Relaxed structures: GaAs0.125Sb0.875/Al0.875Ga0.125As0.125Sb0.875 on AlAs0.25Sb0.75(001)

Each layer is strained to the substrate's lattice, and an alloy is one quasirandom cell.

Bulk Al0.875Ga0.125As0.125Sb0.875, strained in its (001) plane (14 Al, 2 As, 2 Ga and 14 Sb atoms), relaxed in r2SCAN+rVV10:
32
Lattice="8.5419 0 0 0 8.5419 0 0 0 12.299" pbc="T T T"
Al 0.01 4.158 0.681
Al 0.1 0.099 0.772
Al 4.268 4.263 0.769
Al 4.159 0.012 0.863
As 2.109 0.031 2.278
Sb 6.422 0.015 2.267
Sb 2.117 4.255 2.289
Sb 6.43 4.256 2.278
Al 2.121 6.524 3.727
Ga 2.137 2.048 3.763
Al 6.404 2.127 3.838
Al 6.417 6.415 3.821
Sb 0.025 2.119 5.345
Sb 0.024 6.422 5.347
Sb 4.245 2.114 5.355
Sb 4.246 6.432 5.359
Al 0.004 -0.001 6.911
Ga 4.268 0.018 6.939
Al 0.018 4.27 6.892
Al 4.252 4.256 6.92
Sb 2.125 0.02 8.478
Sb 6.418 0.021 8.474
Sb 2.119 4.243 8.487
Sb 6.424 4.244 8.484
Al 2.134 6.405 9.993
Al 6.409 6.42 10.017
Al 2.034 2.129 10.087
Al 6.515 2.113 10.106
As 0.02 2.106 11.561
Sb 4.259 2.112 11.55
Sb 0.019 6.424 11.567
Sb 4.253 6.432 11.565

A superlattice of the two layers (21 Al, 7 As, 27 Ga and 41 Sb atoms), relaxed in r2SCAN:
96
Lattice="8.5419 0 0 0 8.5419 0 0 0 36.6392" pbc="T T T"
Ga 0.038 4.244 0.737
Ga 4.228 4.284 0.663
Ga 4.165 8.532 0.809
Ga 0.11 0.031 0.875
Sb 6.375 4.248 2.211
As 2.165 0.02 2.301
Sb 6.382 0.017 2.274
Sb 2.164 4.262 2.278
Ga 6.399 6.391 3.742
Ga 2.148 6.501 3.699
Ga 2.229 2.053 3.776
Ga 6.297 2.142 3.827
Sb 0.002 2.125 5.251
As 4.255 2.121 5.262
Sb 0.01 6.417 5.252
Sb 4.264 6.415 5.263
Ga 4.273 0.094 6.722
Ga 4.257 4.171 6.707
Ga 8.537 0.003 6.797
Ga 0.009 4.267 6.783
Sb 2.149 0.015 8.302
Sb 6.389 0.018 8.302
Sb 2.15 4.253 8.299
Sb 6.39 4.253 8.307
Ga 2.149 6.4 9.832
Ga 6.39 6.423 9.848
Ga 2.135 2.138 9.853
Ga 6.41 2.118 9.875
Sb 0.014 2.124 11.404
Sb 4.26 2.122 11.401
Sb 0.011 6.418 11.402
Sb 4.258 6.42 11.398
Ga 4.283 4.272 12.907
Ga 8.528 4.257 12.936
Ga 0.098 0.017 12.992
Ga 4.176 -0.001 12.971
As 2.154 0.018 14.425
Sb 6.392 0.012 14.435
Sb 2.152 4.259 14.428
Sb 6.387 4.255 14.497
Ga 2.143 6.506 15.833
Ga 2.215 2.044 15.913
Ga 6.299 2.094 16.044
Ga 6.407 6.44 15.977
Sb 0.031 2.088 17.444
As 4.213 2.08 17.434
Sb 4.223 6.442 17.444
Sb 0.055 6.454 17.448
Al 4.231 4.148 18.819
Al 0.036 4.267 18.937
Al 4.16 0.102 18.96
Al 0.121 0.007 19.076
Sb 6.369 4.258 20.409
As 2.174 0.029 20.487
Sb 6.379 0.013 20.453
Sb 2.174 4.255 20.482
Al 2.184 6.521 21.925
Ga 2.149 2.05 21.963
Al 6.404 2.142 22.004
Al 6.362 6.402 21.992
Sb 0.021 2.124 23.523
Sb 0.018 6.417 23.477
Sb 4.26 2.122 23.551
Sb 4.254 6.428 23.601
Ga 4.274 0.033 25.148
Al 4.256 4.248 25.135
Al 0.018 4.282 25.065
Al 0.002 8.53 25.077
Sb 2.116 0.02 26.672
Sb 6.431 0.022 26.669
Sb 2.109 4.245 26.681
Sb 6.435 4.246 26.678
Al 2.134 6.403 28.194
Al 6.41 6.421 28.211
Al 2.031 2.133 28.287
Al 6.52 2.116 28.3
As 0.016 2.112 29.759
Sb 4.264 2.121 29.755
Sb 0.013 6.419 29.765
Sb 4.259 6.425 29.767
Al 8.538 4.157 31.187
Al 0.095 0.102 31.257
Al 4.283 4.267 31.295
Al 4.161 0.01 31.358
As 2.099 0.03 32.756
Sb 6.429 0.015 32.765
Sb 2.105 4.257 32.782
Sb 6.443 4.256 32.833
Ga 2.129 2.044 34.244
Al 2.089 6.53 34.21
Al 6.409 2.099 34.375
Al 6.449 6.444 34.358
Sb 4.221 6.457 35.804
Sb 0.05 2.089 35.869
Sb 4.217 2.089 35.85
Sb 0.05 6.455 35.92
